Relaxed surfaces of TiZnGa14As16 (R3m)

Miller indices refer to the conventional cell with roughly a = 8.0 Å, c = 39.3 Å. A slab's termination, or an adsorbate's site, needn't be the most stable one. Unless it was free, the lattice is the bulk crystal's, which may come from another functional.

A (11-20) slab with H added as an adsorbate (32 As, 28 Ga, 1 H, 2 Ti and 2 Zn atoms, net moment 1 μB), relaxed in RPBE with the first 32 atoms held:
65
Lattice="4.7451 13.4153 0 -14.2354 0 0 0 0 20.909" pbc="T T F"
As -6.939 2.671 5.919
As -9.3 6.003 5.905
As -2.172 6.018 5.901
As -4.536 9.358 5.918
As 2.587 9.366 5.891
As 0.218 12.736 5.908
As 0.044 2.417 6.117
As -7.222 12.629 6.143
Ti 4.685 13.38 6.092
Ga -11.475 7.011 6.538
Zn 0.407 10.335 6.534
Ga -6.683 0.287 6.563
Ga -9.11 3.648 6.572
Ga -2.077 3.653 6.563
Ga -4.38 6.956 6.561
Ga -6.762 10.196 6.582
Ga -3.585 0.025 8.11
As -10.671 2.531 8.145
Ga -5.918 3.386 8.131
As 1.182 5.89 8.147
Ga -8.314 6.736 8.137
As -1.166 9.225 8.12
Ga -10.651 9.964 8.111
Ga -10.702 0.025 8.2
As -3.553 2.531 8.164
Ga -13.036 3.386 8.178
As -5.936 5.89 8.163
Ga -1.197 6.736 8.173
As -8.284 9.225 8.19
Ga -3.534 9.964 8.199
As -3.56 12.554 8.153
As 3.558 12.554 8.157
As -7.142 2.508 10.214
As -0.018 2.52 10.232
As -9.532 5.844 10.185
As -2.383 5.857 10.237
As -4.779 9.198 10.247
As 2.318 9.193 10.18
Zn -7.094 10.082 10.235
As -7.152 12.565 10.247
As -0.046 12.562 10.21
Ga -9.563 3.323 10.295
Ga -2.401 3.346 10.296
Ga -4.76 6.697 10.298
Ga 2.294 6.659 10.323
Ga -0.095 9.983 10.259
Ti -2.439 13.383 10.3
Ga 4.728 13.412 10.252
Ga -10.38 0.308 11.76
Ga -3.252 0.252 11.802
Ga -5.591 3.579 11.824
Ga -0.86 6.949 11.849
Ga -3.166 10.233 11.762
Ga -12.729 3.587 11.85
Ga -7.986 6.709 11.872
Ga 3.643 10.379 11.854
As -8.446 9.139 12.193
As -3.469 12.637 12.438
As -3.422 2.615 12.5
As -10.525 2.656 12.532
As -5.762 5.949 12.544
As 1.315 5.963 12.543
As -0.999 9.33 12.542
As 3.683 12.734 12.508
H -7.774 9.614 13.478

A (11-20) slab (32 As, 28 Ga, 2 Ti and 2 Zn atoms), relaxed in RPBE with the first 32 atoms held:
64
Lattice="4.7451 13.4153 0 -14.2354 0 0 0 0 20.909" pbc="T T F"
As -0.975 9.335 5.913
As -8.127 9.352 5.906
As -3.381 2.638 5.987
As -10.483 2.688 5.952
As -5.755 6.024 5.977
As 1.376 6.006 5.955
As 3.762 12.691 6.001
As -3.422 12.662 6.09
Ga -3.151 0.261 6.644
Ga -12.684 3.632 6.617
Ga -5.545 3.657 6.622
Ga -7.954 7.02 6.589
Ga -0.818 6.956 6.606
Ga -10.27 10.279 6.605
Ga -10.347 0.346 6.718
Ga -3.135 10.229 6.704
Ga -14.184 0.025 8.2
As -7.118 2.521 8.2
As -0.011 2.531 8.2
Ga -9.517 3.386 8.2
Ga -2.373 3.382 8.2
As -9.481 5.89 8.2
As -2.373 5.866 8.2
Ga -4.724 6.736 8.2
Ga 2.373 6.711 8.2
As -4.785 9.225 8.2
As 2.373 9.236 8.2
Zn -7.118 10.044 8.2
Ga -0.051 9.964 8.2
As -7.118 12.54 8.2
As 0.002 12.554 8.2
Ti -2.373 13.41 8.2
As -3.573 2.508 10.236
As -8.347 9.185 10.2
As -10.694 2.503 10.261
Ga 1.175 3.469 10.328
As -5.951 5.865 10.25
As 1.184 5.945 10.292
Ga -1.233 6.741 10.332
As -1.144 9.242 10.33
Ga -3.548 9.93 10.304
As -3.503 12.525 10.275
Ga -5.862 13.363 10.295
Ga -5.956 3.346 10.39
Ga -8.355 6.683 10.37
Ga 3.511 9.98 10.395
As 3.585 12.575 10.359
Ga 1.149 13.393 10.412
Ti -13.439 0.572 10.904
Ga -2.043 3.626 11.81
Ga -6.804 10.221 11.767
Ga -6.692 0.264 11.902
Ga -9.163 3.606 11.886
Ga -4.413 6.932 11.868
Ga -11.484 7.018 11.927
Zn 0.394 10.325 11.96
As -7.156 12.644 12.348
As 0.083 2.46 12.389
As -2.218 5.978 12.548
As -4.611 9.327 12.523
As -6.995 2.635 12.571
As -9.341 5.954 12.583
As 2.57 9.354 12.62
As 0.193 12.726 12.602

A (01-18) slab (32 As, 28 Ga, 2 Ti and 2 Zn atoms), relaxed in RPBE with the first 32 atoms held:
64
Lattice="8.2188 0 0 0 23.2429 0 0 0 20.9983" pbc="T T F"
Ga 4.109 5.71 9.448
Ga 0 -0.001 9.501
Ga 4.109 0.03 9.509
As 2.02 4.372 9.488
As 6.199 4.372 9.488
Zn 0 5.797 9.483
As 2.057 10.151 9.48
As 6.162 10.151 9.48
Ti 0 11.615 9.494
Ga 4.109 11.675 9.488
As 2.045 15.99 9.508
As 6.174 15.99 9.508
Ga 0 17.445 9.521
Ga 4.109 17.425 9.54
As 2.063 21.795 9.517
As 6.156 21.795 9.517
Ga 2.099 2.866 11.458
Ga 6.12 2.866 11.458
As 0 7.238 11.522
As 4.109 7.248 11.532
As 0 18.879 11.549
As 4.109 1.417 11.577
As 0 1.456 11.562
Ga 2.01 8.705 11.587
Ga 6.209 8.705 11.587
As 0 13.073 11.557
As 4.109 13.07 11.571
Ga 2.078 14.552 11.571
Ga 6.141 14.552 11.571
As 4.109 18.9 11.563
Ga 2.037 20.341 11.581
Ga 6.182 20.341 11.581
As 4.109 1.199 7.24
As 0 7.051 7.201
As 4.109 12.834 7.234
As 0 1.234 7.281
As 4.109 7.034 7.265
As 0 12.888 7.346
As 4.109 18.645 7.311
As 0 18.653 7.293
Ga 2.078 2.44 7.932
Ga 6.141 2.44 7.932
Ga 2.025 8.202 7.879
Ga 6.194 8.202 7.879
Ga 2.107 14.071 7.988
Ga 6.112 14.071 7.988
Ga 2.055 19.891 7.953
Ga 6.164 19.891 7.953
Ga 0 16.987 13.122
Ga 4.109 16.999 13.123
Ga 0 22.723 13.129
Ga 0 5.455 13.171
Ga 0 11.147 13.167
Ga 4.109 11.161 13.154
Zn 4.109 22.748 13.159
As 2.186 4.354 13.586
As 6.033 4.354 13.586
Ti 4.109 5.873 13.637
As 2.069 9.942 13.82
As 6.15 9.942 13.82
As 2.055 15.753 13.793
As 6.164 15.753 13.793
As 2.04 21.515 13.785
As 6.179 21.515 13.785

A (01-18) slab (32 As, 28 Ga, 2 Ti and 2 Zn atoms), relaxed in RPBE with the first 32 atoms held:
64
Lattice="8.2188 0 0 0 23.2429 0 0 0 20.9983" pbc="T T F"
As 2.069 9.942 5.928
As 6.15 9.942 5.928
As 2.055 15.753 5.956
As 6.164 15.753 5.956
As 2.04 21.515 5.963
As 6.179 21.515 5.963
Ti 4.109 5.873 6.111
As 2.186 4.354 6.162
As 6.033 4.354 6.162
Ga 0 5.455 6.578
Ga 0 11.147 6.581
Ga 4.109 11.161 6.595
Ga 0 16.987 6.626
Ga 4.109 16.999 6.625
Ga 0 22.723 6.62
Zn 4.109 22.748 6.589
As 4.109 1.417 8.171
As 0 1.456 8.186
As 0 7.238 8.227
As 4.109 7.248 8.216
Ga 2.01 8.705 8.161
Ga 6.209 8.705 8.161
As 0 13.073 8.192
As 4.109 13.07 8.177
Ga 2.078 14.552 8.177
Ga 6.141 14.552 8.177
As 0 18.879 8.199
As 4.109 18.9 8.185
Ga 2.037 20.341 8.167
Ga 6.182 20.341 8.167
Ga 2.099 2.866 8.29
Ga 6.12 2.866 8.29
As 2.06 16.015 10.23
As 6.158 16.015 10.23
As 2.057 21.819 10.239
As 6.161 21.819 10.239
Ga 0 0.058 10.342
Ga 4.109 0.08 10.333
As 2.005 4.383 10.289
As 6.214 4.383 10.289
As 2.044 10.169 10.259
As 6.175 10.169 10.259
Ti 0 11.645 10.319
Ga 4.109 11.665 10.316
Ga 0 17.501 10.328
Ga 4.109 17.511 10.312
Ga 4.109 5.709 10.371
Zn 0 5.874 10.447
Ga 2.114 14.111 11.767
Ga 6.105 14.111 11.767
Ga 2.052 19.951 11.839
Ga 6.167 19.951 11.839
Ga 2.077 2.48 11.867
Ga 6.142 2.48 11.867
Ga 2.024 8.256 11.898
Ga 6.194 8.256 11.898
As 0 12.944 12.442
As 0 1.278 12.549
As 4.109 7.084 12.517
As 4.109 12.865 12.542
As 0 18.712 12.533
As 4.109 18.715 12.521
As 4.109 1.243 12.583
As 0 7.142 12.661

A (01-18) slab with H added as an adsorbate (32 As, 28 Ga, 1 H, 2 Ti and 2 Zn atoms), relaxed in RPBE with the first 32 atoms held:
65
Lattice="8.2188 0 0 0 23.2429 0 0 0 20.9983" pbc="T T F"
As 0 1.234 6.031
As 4.109 1.199 5.99
As 4.109 7.034 6.015
As 0 7.051 5.951
As 4.109 12.834 5.984
As 0 18.653 6.043
As 0 12.888 6.096
As 4.109 18.645 6.061
Ga 2.025 8.202 6.629
Ga 6.194 8.202 6.629
Ga 2.078 2.44 6.682
Ga 6.141 2.44 6.682
Ga 2.107 14.071 6.738
Ga 6.112 14.071 6.738
Ga 2.055 19.891 6.703
Ga 6.164 19.891 6.703
As 2.02 4.372 8.238
As 6.199 4.372 8.238
Ga 4.109 5.71 8.198
Zn 0 5.797 8.233
As 2.057 10.151 8.23
As 6.162 10.151 8.23
Ti 0 11.615 8.244
Ga 4.109 11.675 8.238
Ga 0 -0.001 8.251
Ga 4.109 0.03 8.259
As 2.045 15.99 8.258
As 6.174 15.99 8.258
Ga 0 17.445 8.271
Ga 4.109 17.425 8.29
As 2.063 21.795 8.267
As 6.156 21.795 8.267
As 8.217 7.359 10.231
As 8.196 1.501 10.323
Ga 2.113 2.938 10.32
Ga 6.085 2.945 10.295
As 4.108 7.225 10.289
As 0.001 13.082 10.319
As 4.11 13.101 10.322
As 4.128 18.906 10.346
As 8.206 18.886 10.33
Ga 2.048 20.329 10.33
As 4.108 1.419 10.363
Ga 2.069 8.755 10.41
Ga 6.147 8.756 10.41
Ga 2.062 14.581 10.404
Ga 6.16 14.581 10.402
Ga 6.177 20.417 10.432
Ga 8.213 5.547 11.859
Ga 0 11.169 11.932
Ga 4.109 11.219 11.935
Ga 0.005 17.008 11.93
Ga 4.111 17.016 11.932
Ga 8.038 22.889 11.925
Zn 4.386 22.896 12.014
As 2.075 21.907 12.304
As 2.133 4.381 12.41
As 6.072 4.38 12.397
Ti 4.105 5.871 12.398
As 2.08 9.993 12.626
As 6.138 9.994 12.626
As 2.058 15.793 12.622
As 6.168 15.795 12.617
As 6.225 21.492 12.722
H 1.855 20.88 13.418

A (01-18) slab with H added as an adsorbate (32 As, 28 Ga, 1 H, 2 Ti and 2 Zn atoms), relaxed in RPBE with the first 32 atoms held:
65
Lattice="8.2188 0 0 0 23.2429 0 0 0 20.9983" pbc="T T F"
As 0 1.234 6.031
As 4.109 1.199 5.99
As 4.109 7.034 6.015
As 0 7.051 5.951
As 4.109 12.834 5.984
As 0 18.653 6.043
As 0 12.888 6.096
As 4.109 18.645 6.061
Ga 2.025 8.202 6.629
Ga 6.194 8.202 6.629
Ga 2.078 2.44 6.682
Ga 6.141 2.44 6.682
Ga 2.107 14.071 6.738
Ga 6.112 14.071 6.738
Ga 2.055 19.891 6.703
Ga 6.164 19.891 6.703
As 2.02 4.372 8.238
As 6.199 4.372 8.238
Ga 4.109 5.71 8.198
Zn 0 5.797 8.233
As 2.057 10.151 8.23
As 6.162 10.151 8.23
Ti 0 11.615 8.244
Ga 4.109 11.675 8.238
Ga 0 -0.001 8.251
Ga 4.109 0.03 8.259
As 2.045 15.99 8.258
As 6.174 15.99 8.258
Ga 0 17.445 8.271
Ga 4.109 17.425 8.29
As 2.063 21.795 8.267
As 6.156 21.795 8.267
As 0 1.473 10.315
Ga 2.102 2.94 10.332
Ga 6.117 2.94 10.332
As 4.109 7.243 10.279
As 0 7.313 10.266
As 0 13.087 10.293
As 4.109 13.093 10.318
As 0 18.897 10.312
As 4.109 18.912 10.33
As 4.109 1.413 10.354
Ga 2.061 8.738 10.449
Ga 6.158 8.738 10.449
Ga 2.07 14.588 10.394
Ga 6.149 14.588 10.394
Ga 2.047 20.414 10.431
Ga 6.172 20.414 10.431
Ga 0 5.472 11.897
Ga 0 11.194 11.936
Ga 4.109 11.212 11.936
Ga 0 17.022 11.906
Ga 4.109 17.026 11.912
Ga 0 22.82 11.916
Zn 4.109 22.815 11.976
Ti 4.109 5.743 12.372
As 2.077 4.269 12.474
As 6.142 4.269 12.474
As 2.066 10.013 12.638
As 6.152 10.013 12.638
As 2.051 15.791 12.602
As 6.167 15.791 12.602
As 2.027 21.584 12.621
As 6.192 21.584 12.621
H 4.109 6.673 13.822

A (01-18) slab (32 As, 28 Ga, 2 Ti and 2 Zn atoms), relaxed in RPBE with the first 32 atoms held:
64
Lattice="8.2188 0 0 0 23.2429 0 0 0 20.9983" pbc="T T F"
As 0 1.234 6.031
As 4.109 1.199 5.99
As 4.109 7.034 6.015
As 0 7.051 5.951
As 4.109 12.834 5.984
As 0 18.653 6.043
As 0 12.888 6.096
As 4.109 18.645 6.061
Ga 2.025 8.202 6.629
Ga 6.194 8.202 6.629
Ga 2.078 2.44 6.682
Ga 6.141 2.44 6.682
Ga 2.107 14.071 6.738
Ga 6.112 14.071 6.738
Ga 2.055 19.891 6.703
Ga 6.164 19.891 6.703
As 2.02 4.372 8.238
As 6.199 4.372 8.238
Ga 4.109 5.71 8.198
Zn 0 5.797 8.233
As 2.057 10.151 8.23
As 6.162 10.151 8.23
Ti 0 11.615 8.244
Ga 4.109 11.675 8.238
Ga 0 -0.001 8.251
Ga 4.109 0.03 8.259
As 2.045 15.99 8.258
As 6.174 15.99 8.258
Ga 0 17.445 8.271
Ga 4.109 17.425 8.29
As 2.063 21.795 8.267
As 6.156 21.795 8.267
As 0 7.379 10.219
Ga 2.112 2.864 10.267
Ga 6.105 2.863 10.267
As 4.11 7.249 10.292
As 0 13.078 10.301
As 4.109 13.1 10.314
As 4.108 18.914 10.32
As 8.217 18.899 10.3
As 0 1.447 10.367
As 4.108 1.374 10.399
Ga 2.068 8.77 10.435
Ga 6.151 8.771 10.434
Ga 2.066 14.598 10.4
Ga 6.152 14.598 10.4
Ga 2.045 20.412 10.438
Ga 6.17 20.413 10.44
Ga 8.216 5.569 11.839
Ga 0 11.19 11.945
Ga 4.108 11.24 11.94
Ga 4.11 17.037 11.904
Ga 8.218 17.036 11.899
Zn 4.108 22.745 12.017
Ga 8.218 22.75 11.96
As 2.161 4.431 12.326
As 6.054 4.43 12.327
Ti 4.109 5.905 12.418
As 2.079 10.013 12.643
As 6.138 10.014 12.643
As 2.05 15.8 12.603
As 6.168 15.798 12.603
As 2.029 21.537 12.648
As 6.187 21.538 12.649
